Relaxed point defects in KInS2 (P63/mmc)

Each is one defect in a periodic cell, named by the atoms that it adds and removes. Nearby atoms may have rearranged, and its site needn't be the most stable one. Unless it was free, the lattice is the bulk crystal's, which may come from another functional.

S in place of one K atom (In14K13S29, charge -2, atomic moments summing to 0.6 μB), relaxed in r2SCAN:
56
Lattice="7.7837 6.7408 0 -1.9459 10.1113 0 0 0 14.6359" pbc="T T T"
S 0.007 4.558 1.242
S 5.785 7.848 1.256
S 0.035 11.194 1.259
S 3.899 4.499 1.399
S 1.941 7.859 1.43
S 3.874 11.237 1.404
S 5.838 14.594 1.411
S -0.014 2.326 3.653
K 1.787 5.362 3.652
K 5.998 5.866 3.653
K 4.167 8.983 3.652
K -0.133 9.218 3.655
K 5.976 12.073 3.653
K 1.628 12.382 3.651
S 3.899 4.504 5.898
S 1.947 7.862 5.868
S 3.88 11.238 5.9
S 5.84 14.589 5.903
S 5.785 7.847 6.048
S 0.039 11.195 6.049
S 0.006 4.556 6.066
In 3.88 6.746 7.347
In 1.955 10.09 7.343
In 3.891 13.483 7.309
In 1.954 3.366 7.359
In 7.774 6.738 7.355
In 0.021 6.753 7.357
In 5.838 10.114 7.36
S 0.009 2.245 8.83
S 2.011 5.625 8.811
S 5.858 5.59 8.793
S -0.009 8.942 8.803
S 3.864 9.018 8.808
S 1.964 12.38 8.788
S 5.808 12.357 8.792
K 0.021 4.517 10.969
K 3.934 4.486 10.972
K 1.955 7.862 10.971
K 5.822 7.857 10.97
K 0.024 11.213 10.973
K 3.878 11.255 10.971
K 5.831 14.579 10.971
S 0.003 2.241 13.111
S 2.006 5.627 13.138
S 5.857 5.59 13.148
S -0.009 8.94 13.137
S 3.864 9.021 13.138
S 5.806 12.351 13.142
S 1.966 12.385 13.159
In 1.947 3.361 14.582
In 3.882 6.747 14.594
In 7.774 6.734 14.587
In 0.009 6.753 14.584
In 1.949 10.091 14.598
In 5.838 10.118 14.584
In 3.9 13.482 14.631

S in place of one In atom (In13K14S29, charge +1), relaxed in r2SCAN:
56
Lattice="7.7837 6.7408 0 -1.9459 10.1113 0 0 0 14.6359" pbc="T T T"
In 3.891 6.739 0.001
In 1.953 10.127 0.008
In 5.834 10.101 0.008
In 3.898 13.472 -0.001
S 5.835 14.762 1.349
S -0.014 4.504 1.418
S 3.883 4.481 1.407
S 5.935 7.792 1.375
S 1.941 7.884 1.41
S -0.126 11.159 1.356
S 3.899 11.243 1.459
K -0.013 2.255 3.694
K 1.941 5.622 3.685
K 5.821 5.609 3.696
K 0.001 8.992 3.7
K 3.904 8.977 3.687
K 1.914 12.345 3.683
K 5.837 12.389 3.69
S -0.006 4.498 5.886
S 3.885 4.491 5.885
S 1.946 7.868 5.887
S 5.833 7.863 5.888
S -0.006 11.238 5.888
S 3.888 11.237 5.875
S 5.834 14.607 5.889
In 0 0 7.317
In 1.947 3.375 7.319
In 0.004 6.739 7.319
In 3.887 6.738 7.319
In 1.949 10.115 7.313
In 5.834 10.114 7.312
In 3.89 13.479 7.314
S 0.002 2.246 8.743
S 5.842 5.616 8.745
S 0.005 8.989 8.745
S 3.891 8.986 8.745
S 1.952 12.362 8.748
S 5.845 12.354 8.745
S 1.949 5.616 8.759
K 0.004 4.465 10.946
K 3.923 4.509 10.948
K 1.928 7.879 10.944
K 5.836 7.865 10.936
K 0.011 11.247 10.933
K 3.898 11.232 10.946
K 5.85 14.592 10.932
S 1.948 5.618 13.179
S 3.882 8.973 13.219
S 5.853 12.349 13.218
S 1.952 12.374 13.216
S 0.007 2.109 13.272
S 5.978 5.688 13.279
S -0.13 9.074 13.272
In 1.935 3.373 14.627
In 0.008 6.739 14.625
S -1.943 10.097 14.631

K in place of one S atom (In14K15S27, charge +1), loosely relaxed in r2SCAN:
56
Lattice="7.7837 6.7408 0 -1.9459 10.1113 0 0 0 14.6359" pbc="T T T"
In 0.008 6.708 0.037
In 3.882 6.752 0.01
In 1.955 10.113 0.062
In 3.906 13.5 0.067
S 0 4.444 1.349
S 5.86 7.922 1.35
S 3.879 4.493 1.439
S 3.889 11.212 1.448
S -0.028 11.254 1.391
S 5.859 14.585 1.447
S 1.961 7.862 1.455
K 5.878 5.658 3.492
K -0.032 2.28 3.626
K 1.969 5.654 3.595
K 0.017 9.022 3.626
K 5.839 12.217 3.604
K 3.899 8.979 3.695
K 1.974 12.325 3.668
S 5.837 14.425 5.7
S 0.086 4.534 5.799
S 4.1 4.6 5.763
S 5.839 7.804 5.811
S 1.892 7.877 5.918
S 3.911 11.166 6.046
S -0.12 11.324 5.957
In 2.171 3.656 6.894
In 5.678 16.525 6.931
In -0.019 6.683 7.283
In 3.889 6.893 7.333
In 1.87 10.137 7.346
In 3.89 13.434 7.326
In 5.881 10.064 7.72
S 1.877 5.498 8.706
S 5.82 5.771 8.7
S -0.211 9.115 8.663
S 1.811 12.474 8.713
S 5.802 12.704 8.837
S 3.523 8.923 8.904
K 0.69 1.9 9.143
K 3.957 11.297 10.918
K 3.912 4.526 10.978
K -0.102 4.669 11.043
K 1.732 7.705 10.98
K 5.591 7.866 11.042
K 5.766 14.778 11.056
K 0.533 10.933 11.251
S 0.069 2.199 12.988
S 1.96 5.607 13.206
S 5.814 5.634 13.233
S 3.812 9.015 13.18
S 5.815 12.379 13.216
S -0.001 8.919 13.28
S 2.03 12.4 13.254
In 5.818 10.116 14.55
In 1.962 3.362 14.581
In 7.778 6.74 14.598

K in place of one S atom (In14K15S27, charge +3), relaxed in r2SCAN:
56
Lattice="7.7837 6.7408 0 -1.9459 10.1113 0 0 0 14.6359" pbc="T T T"
In 0.011 6.734 0.04
In 3.901 6.756 0.04
In 1.935 10.107 0.04
In 3.892 13.484 0.099
S 0.018 4.446 1.352
S 5.871 7.914 1.354
S -0.056 11.245 1.353
S 3.876 4.527 1.454
S 1.945 7.868 1.455
S 3.871 11.209 1.453
S 5.866 14.607 1.454
K -0.002 2.252 3.548
K 5.9 5.682 3.498
K 5.851 12.271 3.497
K 1.858 12.391 3.499
K 1.886 5.639 3.586
K 3.9 8.936 3.588
K 0.03 9.03 3.587
S 4.081 4.641 5.778
S 3.668 11.317 5.776
S 5.861 14.375 5.778
S 0.009 4.384 5.998
S 1.941 7.862 5.967
S 5.944 7.942 6.011
S -0.109 11.287 6.014
In 2.279 3.566 7.017
In 5.502 10.296 7.017
In 5.85 16.47 7.032
In 3.898 13.48 7.348
In 0.057 6.667 7.352
In 3.93 6.821 7.355
In 1.863 10.095 7.359
S 5.921 5.673 8.717
S 5.862 12.251 8.717
S 1.875 12.394 8.714
S 1.957 5.499 8.754
S -0.091 9.03 8.76
S 3.98 9.033 8.759
K 0.002 2.274 8.995
K 1.952 7.858 11.003
K 3.927 4.463 11.071
K 3.914 11.264 11.07
K 5.809 14.595 11.072
K 0.004 4.787 11.235
K 5.6 7.714 11.229
K 0.265 11.093 11.227
S 0.008 2.249 12.996
S 2.007 5.659 13.229
S 0.013 8.922 13.227
S 3.836 9.01 13.225
S 5.844 5.571 13.262
S 1.994 12.38 13.26
S 5.801 12.383 13.261
In 1.967 3.382 14.577
In 5.819 10.124 14.577
In 5.84 16.834 14.578

K in place of one S atom (In14K15S27, charge -1), loosely relaxed in r2SCAN:
56
Lattice="7.7837 6.7408 0 -1.9459 10.1113 0 0 0 14.6359" pbc="T T T"
In 1.948 10.094 0.026
In 3.883 13.486 0.045
In -0.022 6.7 0.063
S 5.861 7.906 1.331
S -0.019 4.436 1.369
S 3.896 4.495 1.403
S 1.949 7.872 1.428
S -0.049 11.231 1.363
S 3.899 11.207 1.416
S 5.835 14.592 1.441
K 2.016 5.672 3.601
K 5.926 5.659 3.588
K 2.043 12.356 3.616
K -0.064 2.222 3.723
K -0.037 8.987 3.716
K 3.783 9.073 3.713
K 5.802 12.341 3.765
S 0.116 4.555 5.709
S 4.057 4.559 5.689
S 5.634 7.81 5.682
S 0.127 11.297 5.736
S 1.876 7.831 5.879
S 5.839 14.657 5.918
S 3.898 11.232 6.017
In 2.17 3.495 6.797
In 3.867 6.796 7.249
In -0.069 6.723 7.327
In 1.875 10.067 7.341
In 3.95 13.49 7.313
In 7.631 6.907 7.491
In 5.942 9.913 7.518
S 1.827 5.376 8.651
S 1.751 12.352 8.704
S 5.48 5.479 8.783
S 3.665 8.86 8.829
S 0.135 8.817 8.862
S 5.784 12.624 8.887
K 0.739 2.601 9.553
K 5.706 7.796 10.844
K 3.921 11.245 10.812
K 2.002 7.628 10.95
K 5.718 14.863 10.892
K 3.8 4.383 10.996
K -0.132 5.045 11.097
K 0.502 10.797 11.116
S 0.051 2.249 12.961
S 5.809 5.624 13.199
S -0.005 8.868 13.248
S 3.862 8.995 13.155
S 1.984 12.337 13.229
S 5.759 12.387 13.232
S 1.96 5.596 13.251
In 5.824 10.11 14.543
In 1.942 3.338 14.584
In 3.9 6.758 14.632
In 5.829 16.84 14.564

K in place of one S atom (In14K15S27, charge +2, atomic moments summing to 0.6 μB), loosely relaxed in r2SCAN:
56
Lattice="7.7837 6.7408 0 -1.9459 10.1113 0 0 0 14.6359" pbc="T T T"
In 0.015 6.713 0.042
In 3.891 6.751 0.024
In 1.953 10.105 0.056
In 3.906 13.49 0.087
S 5.867 7.916 1.345
S 0.01 4.442 1.351
S -0.033 11.247 1.372
S 3.883 4.505 1.451
S 1.956 7.863 1.461
S 3.882 11.21 1.462
S 5.866 14.589 1.454
K 5.889 5.676 3.489
K -0.019 2.266 3.584
K 1.925 5.643 3.589
K 0.021 9.024 3.608
K 3.901 8.952 3.649
K 5.849 12.245 3.557
K 1.932 12.355 3.598
S 5.843 14.405 5.735
S 4.091 4.631 5.765
S 0.049 4.472 5.882
S 1.898 7.872 5.945
S 5.872 7.86 5.891
S 3.828 11.222 5.944
S -0.121 11.311 5.965
In 2.212 3.628 6.923
In 5.738 16.507 6.948
In 0.004 6.684 7.314
In 3.894 6.856 7.346
In 3.885 13.465 7.343
In 1.85 10.124 7.352
In 5.7 10.173 7.381
S 1.91 5.511 8.722
S 5.86 5.72 8.704
S -0.185 9.105 8.707
S 1.801 12.453 8.705
S 3.708 8.985 8.837
S 5.814 12.513 8.795
K 0.494 2.008 9.094
K 3.916 4.494 11.022
K 1.845 7.784 10.985
K 3.93 11.288 10.997
K -0.045 4.731 11.14
K 5.598 7.789 11.129
K 5.784 14.682 11.063
K 0.414 11.002 11.268
S 0.047 2.217 12.984
S 1.984 5.63 13.212
S 5.827 5.606 13.244
S 3.827 9.009 13.193
S 5.814 12.378 13.238
S 0.01 8.91 13.261
S 2.02 12.393 13.264
In 1.969 3.372 14.581
In 5.814 10.121 14.566
In 5.839 16.84 14.585

In in place of one S atom (In15K14S27, charge +1), relaxed in r2SCAN:
56
Lattice="7.7837 6.7408 0 -1.9459 10.1113 0 0 0 14.6359" pbc="T T T"
In 0.008 6.73 0.002
In 3.891 6.745 0.011
In 1.947 10.116 0.009
In 3.888 13.479 0.004
S 0.006 4.467 1.401
S 3.903 4.501 1.422
S 1.962 7.86 1.424
S 5.851 7.887 1.411
S -0.01 11.239 1.411
S 3.902 11.219 1.419
S 5.852 14.573 1.415
K 0.029 2.225 3.622
K 1.97 5.604 3.605
K 5.939 5.628 3.556
K 0.047 8.951 3.577
K 5.878 12.225 3.622
K 2.004 12.375 3.56
K 3.935 8.969 3.677
S 0.129 11.191 5.745
S 4.083 4.583 5.783
S 5.939 14.416 5.805
S 1.989 7.806 5.883
S 5.978 7.786 5.909
S 3.85 11.259 5.947
S 0.187 4.358 5.957
In 2.304 3.454 7.099
In -1.828 9.775 7.159
In 0.107 6.617 7.337
In 3.956 6.836 7.328
In 1.839 10.071 7.272
In 3.903 13.586 7.33
In 5.262 10.471 7.822
In -0.312 2.322 7.918
S 2.004 5.521 8.743
S 5.834 5.705 8.747
S -0.005 8.915 8.72
S 1.943 12.396 8.712
S 3.544 8.954 8.905
S 5.77 12.687 8.908
K 0.033 11.214 10.944
K -0.027 4.544 10.996
K 3.924 4.491 11.014
K 5.721 7.882 11.022
K 1.824 7.771 11.085
K 3.839 11.279 11.084
K 5.807 14.754 11.102
S -0.002 2.238 13.136
S 1.943 5.593 13.214
S 5.821 5.635 13.225
S 0.005 9.007 13.227
S 3.864 8.983 13.201
S 1.933 12.361 13.207
S 5.84 12.37 13.196
In 1.948 3.36 14.621
In 7.78 6.744 14.629
In 5.839 10.108 14.597

In in place of one S atom (In15K14S27, charge +3), loosely relaxed in r2SCAN:
56
Lattice="7.7837 6.7408 0 -1.9459 10.1113 0 0 0 14.6359" pbc="T T T"
In 0.014 6.735 0.013
In 3.893 6.758 0.014
In 1.937 10.104 0.013
In 3.89 13.481 0.033
S 0.013 4.474 1.414
S 3.889 4.525 1.434
S 1.943 7.867 1.441
S 5.845 7.894 1.418
S -0.027 11.231 1.415
S 3.866 11.222 1.436
S 5.859 14.592 1.433
K 5.91 5.664 3.493
K 5.833 12.266 3.493
K 1.87 12.41 3.491
K 0.003 2.251 3.558
K 1.909 5.638 3.575
K 0.03 9.005 3.571
K 3.887 8.95 3.574
S 4.081 4.664 5.777
S 3.636 11.309 5.774
S 5.883 14.355 5.764
S 1.943 7.865 5.944
S 0.047 4.325 6.095
S 5.977 8.011 6.094
S -0.165 11.281 6.113
In 2.389 3.637 7.171
In 5.378 10.361 7.15
In 5.875 16.33 7.156
In 3.896 13.489 7.326
In 0.096 6.64 7.367
In 3.938 6.858 7.364
In 1.834 10.079 7.375
In -0.025 2.242 8.206
S 5.898 5.639 8.723
S 5.829 12.321 8.719
S 1.941 12.405 8.735
S 2.039 5.593 8.783
S -0.052 8.911 8.779
S 3.869 9.054 8.777
K 3.93 4.485 11.106
K 0.01 4.564 11.128
K 5.782 7.837 11.135
K 1.95 7.862 11.092
K 0.06 11.2 11.123
K 3.896 11.262 11.105
K 5.817 14.581 11.104
S 0.007 2.25 13.167
S 1.965 5.625 13.215
S 5.843 5.614 13.234
S 0.002 8.976 13.217
S 3.884 8.994 13.217
S 1.952 12.359 13.23
S 5.839 12.358 13.235
In 1.954 3.375 14.624
In 7.782 6.739 14.625
In 5.834 10.115 14.626

In in place of one S atom (In15K14S27, charge -1), relaxed in r2SCAN:
56
Lattice="7.7837 6.7408 0 -1.9459 10.1113 0 0 0 14.6359" pbc="T T T"
In 0.007 6.735 0.014
In 3.899 6.748 0.012
In 1.943 10.114 0.012
S 0.003 4.471 1.414
S 3.895 4.495 1.417
S 1.948 7.871 1.429
S 5.855 7.882 1.415
S -0.025 11.244 1.414
S 3.889 11.238 1.418
S 5.83 14.6 1.415
K 1.995 5.633 3.678
K 5.845 5.614 3.666
K -0.02 8.935 3.679
K 3.855 9.026 3.684
K 5.817 12.339 3.667
K 1.932 12.377 3.667
K -0.001 2.246 3.795
S 0.025 4.611 5.775
S 5.729 7.821 5.786
S 0.085 11.146 5.795
S 3.942 4.496 5.877
S 1.946 7.873 5.87
S 3.852 11.272 5.884
S 5.815 14.55 5.87
In 0.076 6.658 7.306
In 3.927 6.846 7.31
In 1.842 10.099 7.326
In 2.204 3.51 7.399
In 5.596 10.277 7.399
In 3.889 13.484 7.357
In 5.822 16.545 7.389
In 0.006 2.234 8.287
S 5.686 5.523 8.815
S 2.067 5.755 8.8
S 0.071 8.824 8.804
S 3.723 9.028 8.808
S 2.106 12.289 8.828
S 5.845 12.554 8.814
K 0.031 4.596 10.894
K 5.745 7.834 10.899
K 0.087 11.157 10.899
K 3.853 4.425 10.993
K 1.957 7.86 11.033
K 3.992 11.235 10.988
K 5.808 14.69 10.99
S 0.01 2.248 13.111
S 1.949 5.611 13.214
S 5.826 5.625 13.205
S 0.003 8.991 13.217
S 3.906 8.988 13.215
S 1.951 12.335 13.2
S 5.864 12.371 13.205
In 1.945 3.361 14.614
In 7.78 6.751 14.616
In 5.855 10.112 14.614
In 3.89 13.479 14.633

In in place of one S atom (In15K14S27, charge -3), relaxed in r2SCAN:
56
Lattice="7.7837 6.7408 0 -1.9459 10.1113 0 0 0 14.6359" pbc="T T T"
In 1.94 3.357 0.007
In 0.006 6.728 0.019
In 3.903 6.754 0.017
In 7.776 6.755 0.004
In 1.938 10.116 0.017
In 5.861 10.117 0.006
S 3.895 4.485 1.414
S 1.945 7.869 1.429
S 5.834 7.873 1.446
S -0.005 11.227 1.447
S 3.898 11.248 1.419
S 5.825 14.608 1.418
S 0.005 4.501 1.453
K 5.823 5.531 3.681
K 2.097 5.677 3.703
K -0.035 8.833 3.7
K 3.759 9.103 3.698
K 2.017 12.393 3.687
K 5.777 12.401 3.691
K -0.003 2.24 3.845
S 0.032 4.736 5.622
S 5.589 7.749 5.612
S 0.212 11.085 5.623
S 3.888 4.431 5.9
S 1.939 7.87 5.859
S 3.948 11.266 5.904
S 5.785 14.637 5.893
In 7.752 6.754 7.241
In 1.95 3.346 7.262
In 0.037 6.729 7.312
In 3.88 6.775 7.313
In 1.915 10.095 7.322
In 5.861 10.107 7.258
In 3.894 13.484 7.393
S 5.64 5.534 8.812
S 1.981 5.735 8.772
S 0.097 8.905 8.776
S 3.782 8.969 8.766
S 2.116 12.244 8.818
S 5.879 12.569 8.806
In 0.007 2.23 8.88
K 3.759 4.37 10.889
K 1.956 7.865 10.941
K 4.088 11.184 10.878
K 5.804 14.793 10.878
K 0.019 4.693 10.97
K 5.65 7.771 10.973
K 0.19 11.121 10.979
S 0.009 2.249 13.207
S 1.972 5.626 13.231
S 5.818 5.608 13.214
S 0 8.968 13.233
S 3.886 9.004 13.232
S 1.977 12.341 13.217
S 5.855 12.384 13.213
In 3.899 13.482 14.625

In in place of one S atom (In15K14S27, charge +2, atomic moments summing to 0.6 μB), loosely relaxed in r2SCAN:
56
Lattice="7.7837 6.7408 0 -1.9459 10.1113 0 0 0 14.6359" pbc="T T T"
In 0.01 6.736 0.013
In 3.895 6.751 0.024
In 1.941 10.115 0.019
In 3.892 13.479 0.034
S 0.014 4.474 1.41
S 3.894 4.512 1.441
S 1.952 7.867 1.44
S 5.851 7.892 1.419
S -0.02 11.238 1.416
S 3.883 11.222 1.441
S 5.856 14.591 1.436
K 5.913 5.662 3.546
K 1.912 12.387 3.541
K 0.006 2.251 3.596
K 1.925 5.628 3.599
K 0.038 8.993 3.588
K 3.917 8.955 3.625
K 5.856 12.263 3.551
S 4.057 4.62 5.795
S 3.746 11.29 5.834
S 5.892 14.401 5.777
S 1.971 7.846 5.91
S -0.022 11.244 5.929
S 0.076 4.377 6.018
S 5.983 7.912 6.031
In 2.286 3.528 7.123
In -1.854 9.681 7.147
In 0.104 6.644 7.347
In 3.942 6.834 7.35
In 1.852 10.081 7.333
In 3.884 13.535 7.334
In 5.421 10.414 7.362
In -0.241 2.183 8.275
S 5.879 5.674 8.741
S 1.925 12.4 8.719
S 2.012 5.543 8.76
S -0.013 8.911 8.75
S 3.763 9.014 8.811
S 5.8 12.506 8.792
K 3.928 4.479 11.059
K -0.003 4.569 11.077
K 1.918 7.831 11.069
K 5.734 7.834 11.136
K 0.061 11.198 11.057
K 3.886 11.263 11.065
K 5.82 14.648 11.094
S 0.006 2.245 13.15
S 1.963 5.619 13.217
S 5.835 5.613 13.238
S 0.007 8.984 13.222
S 3.871 8.998 13.223
S 1.952 12.362 13.223
S 5.836 12.364 13.224
In 0 -0.001 14.627
In 1.956 3.371 14.621
In 5.84 10.115 14.619

In in place of one S atom (In15K14S27, charge -2, atomic moments summing to 0.6 μB), loosely relaxed in r2SCAN:
56
Lattice="7.7837 6.7408 0 -1.9459 10.1113 0 0 0 14.6359" pbc="T T T"
In 0.003 6.73 0.015
In 3.9 6.753 0.015
In 1.944 10.111 0.014
S 0.001 4.487 1.436
S 3.895 4.487 1.413
S 1.941 7.867 1.428
S 5.843 7.878 1.432
S -0.011 11.235 1.426
S 3.894 11.246 1.418
S 5.828 14.605 1.421
K 2.038 5.65 3.688
K 5.826 5.575 3.676
K -0.025 8.89 3.688
K 3.807 9.06 3.686
K 1.982 12.381 3.679
K 5.797 12.38 3.681
K -0.003 2.241 3.822
S 0.021 4.674 5.698
S 5.654 7.788 5.699
S 0.157 11.117 5.705
S 3.904 4.459 5.891
S 1.944 7.867 5.858
S 3.914 11.263 5.896
S 5.8 14.609 5.885
In 2.049 3.405 7.306
In 0.056 6.702 7.314
In 3.896 6.803 7.319
In 1.889 10.093 7.328
In 5.76 10.168 7.298
In 5.818 16.744 7.291
In 3.893 13.484 7.382
In 0.007 2.234 8.684
S 5.669 5.534 8.804
S 2.019 5.734 8.78
S 0.079 8.874 8.782
S 3.763 9.001 8.779
S 2.106 12.266 8.815
S 5.865 12.554 8.8
K 3.806 4.398 10.928
K 0.023 4.652 10.945
K 5.696 7.797 10.945
K 4.041 11.212 10.922
K 5.804 14.744 10.922
K 1.957 7.862 10.974
K 0.148 11.139 10.95
S 0.008 2.244 13.172
S 1.964 5.621 13.224
S 5.817 5.615 13.209
S 0.002 8.978 13.227
S 3.898 8.996 13.221
S 1.965 12.341 13.216
S 5.857 12.377 13.207
In 1.939 3.361 14.63
In 7.775 6.749 14.629
In 5.856 10.115 14.63
In 3.899 13.483 14.629

In in place of one K atom (In15K13S28, charge +2), loosely relaxed in r2SCAN:
56
Lattice="7.7837 6.7408 0 -1.9459 10.1113 0 0 0 14.6359" pbc="T T T"
In 1.938 3.413 0.01
In 5.847 10.195 0.007
In 3.877 13.531 0.029
In 7.758 6.822 0.095
S 3.86 4.561 1.426
S 1.954 7.923 1.386
S 3.866 11.268 1.418
S 5.835 14.662 1.435
S -0.01 4.536 1.486
S 5.994 8.09 1.727
S -0.209 11.445 1.735
In -0.028 2.514 3.138
K 5.859 5.597 3.682
K 1.993 5.676 3.693
K -0.005 8.973 3.684
K 3.827 8.996 3.735
K 1.954 12.365 3.716
K 5.766 12.409 3.681
S -0.01 3.855 5.212
S 3.911 4.426 5.872
S 5.783 7.732 5.866
S 1.899 7.802 5.928
S 0.057 11.114 5.889
S 3.901 11.186 5.883
S 5.884 14.562 5.914
In 2.02 3.22 7.216
In 5.811 9.973 7.182
In 3.882 6.653 7.306
In 1.981 10.083 7.341
In 3.918 13.434 7.315
In 5.828 16.837 7.281
In 0.007 6.929 7.464
S 0.005 2.262 8.618
S 1.866 5.494 8.606
S 5.94 12.255 8.596
S 5.862 5.562 8.749
S 3.905 8.917 8.736
S 1.989 12.334 8.766
S 0.002 9.046 8.85
K -0.027 4.453 10.926
K 1.962 7.846 10.937
K 5.917 7.849 10.903
K 3.936 11.216 10.923
K 3.872 4.512 10.95
K -0.014 11.327 10.956
K 5.839 14.606 10.982
S 1.837 5.636 13.182
S 3.997 8.941 13.219
S 5.841 12.416 13.225
S -0.003 2.277 13.286
S 5.818 5.712 13.301
S 0.019 9.157 13.28
S 1.922 12.362 13.269
In 3.746 6.677 14.55
In 2.114 10.086 14.539
In -0.04 6.899 14.592

In in place of one K atom (In15K13S28, charge +1, atomic moments summing to 0.7 μB), relaxed in r2SCAN:
56
Lattice="7.7837 6.7408 0 -1.9459 10.1113 0 0 0 14.6359" pbc="T T T"
In 0.001 0.012 0.015
In 1.952 3.365 0.02
In 3.855 6.713 0.001
In 5.843 10.116 0.017
In 3.887 13.484 0.004
S 3.894 4.51 1.435
S 1.94 7.876 1.43
S 3.881 11.238 1.43
S 5.842 14.603 1.421
S 5.912 7.917 1.533
S -0.07 11.284 1.523
S -0.007 4.39 1.553
In -0.011 2.295 3.5
K 1.959 5.63 3.66
K 5.854 5.616 3.661
K -0.022 8.993 3.66
K 3.88 9.006 3.664
K 1.938 12.381 3.663
K 5.799 12.364 3.66
S -0.011 4.397 5.745
S 5.883 7.883 5.794
S -0.047 11.26 5.798
S 3.895 4.498 5.869
S 1.935 7.859 5.859
S 3.873 11.233 5.874
S 5.842 14.59 5.867
In 0.003 0.003 7.274
In 1.938 3.355 7.262
In 3.879 6.726 7.282
In -0.007 6.768 7.286
In 1.956 10.099 7.288
In 5.845 10.095 7.263
In 3.892 13.479 7.296
S 0.003 2.24 8.701
S 1.906 5.598 8.682
S 5.84 5.629 8.708
S 0.01 9.016 8.713
S 3.918 8.957 8.701
S 1.941 12.344 8.706
S 5.867 12.339 8.693
K 1.954 7.855 10.946
K -0.004 11.253 10.95
K 0 4.472 10.95
K 3.878 4.499 10.953
K 5.867 7.862 10.955
K 3.909 11.215 10.956
K 5.854 14.61 10.954
S 0.007 2.253 13.238
S 1.894 5.604 13.237
S 5.836 5.638 13.236
S 3.928 8.948 13.234
S 0.023 9.043 13.222
S 1.939 12.344 13.222
S 5.873 12.361 13.237
In -0.005 6.807 14.624
In 1.991 10.108 14.634

One K vacancy (In32K31S64, charge -1), relaxed in r2SCAN:
127
Lattice="0 0 14.6359 15.5673 0 0 7.7837 13.4817 0" pbc="T T T"
In 7.782 0.004 0.02
In 5.831 3.368 0
In 9.735 3.367 0
In 11.68 6.737 0
In 19.453 6.738 0
In 9.728 10.117 0
In 13.617 10.109 0.02
In 17.517 10.109 0.02
In 21.405 10.118 0
S 1.938 1.123 1.371
S 5.826 1.128 1.437
S 9.738 1.127 1.437
S 13.626 1.123 1.372
S 3.889 4.491 1.416
S 7.782 4.491 1.423
S 11.675 4.491 1.416
S 15.567 4.485 1.37
S 13.62 7.849 1.437
S 17.513 7.85 1.437
S 5.836 7.862 1.423
S 9.728 7.861 1.423
S 7.782 11.233 1.416
S 11.663 11.237 1.437
S 15.566 11.232 1.443
S 19.469 11.237 1.437
K 7.782 2.249 3.658
K 11.816 2.25 3.659
K 3.747 2.251 3.658
K 13.688 5.489 3.659
K 17.445 5.492 3.659
K 5.824 5.61 3.659
K 9.74 5.61 3.658
K 7.783 9 3.658
K 11.672 8.983 3.659
K 15.566 8.971 3.658
K 19.461 8.983 3.658
K 13.606 12.365 3.658
K 17.526 12.366 3.658
K 9.654 12.475 3.658
K 21.48 12.475 3.658
S 1.938 1.123 5.945
S 5.826 1.127 5.881
S 9.738 1.128 5.88
S 13.626 1.123 5.946
S 3.889 4.491 5.901
S 7.782 4.491 5.894
S 11.675 4.491 5.9
S 15.567 4.485 5.947
S 13.619 7.849 5.88
S 17.513 7.85 5.88
S 5.836 7.862 5.894
S 9.728 7.861 5.894
S 7.782 11.233 5.901
S 11.663 11.237 5.88
S 15.566 11.232 5.874
S 19.469 11.237 5.88
In 3.87 0.012 7.319
In 7.783 0.004 7.297
In 11.695 0.011 7.319
In 15.567 0.014 7.339
In 5.831 3.368 7.317
In 9.735 3.367 7.317
In 13.633 3.363 7.337
In 17.501 3.362 7.338
In 7.782 6.741 7.319
In 11.681 6.736 7.317
In 15.567 6.718 7.319
In 19.453 6.738 7.317
In 9.728 10.117 7.317
In 13.617 10.108 7.297
In 17.517 10.109 7.297
In 21.405 10.118 7.317
S 7.784 2.245 8.738
S 5.841 5.623 8.747
S 9.726 5.622 8.746
S 7.784 8.986 8.747
S 11.68 8.993 8.739
S 15.568 8.994 8.728
S 19.456 8.993 8.739
S 13.623 12.36 8.728
S 17.512 12.36 8.729
S 3.906 2.257 8.767
S 11.663 2.256 8.766
S 15.567 2.25 8.796
S 13.609 5.628 8.766
S 17.526 5.628 8.765
S 9.731 12.344 8.766
S 21.405 12.346 8.765
K 1.958 1.117 10.976
K 5.847 1.112 10.977
K 9.72 1.112 10.976
K 13.609 1.117 10.977
K 3.898 4.501 10.976
K 7.783 4.487 10.976
K 11.669 4.5 10.976
K 15.568 4.51 10.976
K 5.83 7.87 10.977
K 9.737 7.869 10.977
K 13.628 7.88 10.976
K 17.507 7.88 10.976
K 7.784 11.229 10.976
K 11.691 11.235 10.976
K 15.567 11.238 10.976
K 19.444 11.236 10.977
S 7.784 2.245 13.214
S 15.568 2.25 13.156
S 3.906 2.258 13.187
S 11.662 2.256 13.187
S 5.841 5.623 13.206
S 9.726 5.622 13.207
S 13.609 5.628 13.188
S 17.526 5.628 13.188
S 7.784 8.986 13.206
S 11.68 8.993 13.214
S 15.567 8.993 13.225
S 19.456 8.993 13.214
S 9.731 12.345 13.187
S 21.405 12.346 13.187
S 13.623 12.36 13.224
S 17.512 12.36 13.225
In 3.87 0.012 14.634
In 11.695 0.011 14.634
In 15.567 0.014 14.614
In 13.633 3.363 14.616
In 17.5 3.362 14.615
In 7.782 6.741 14.634
In 15.567 6.718 14.634
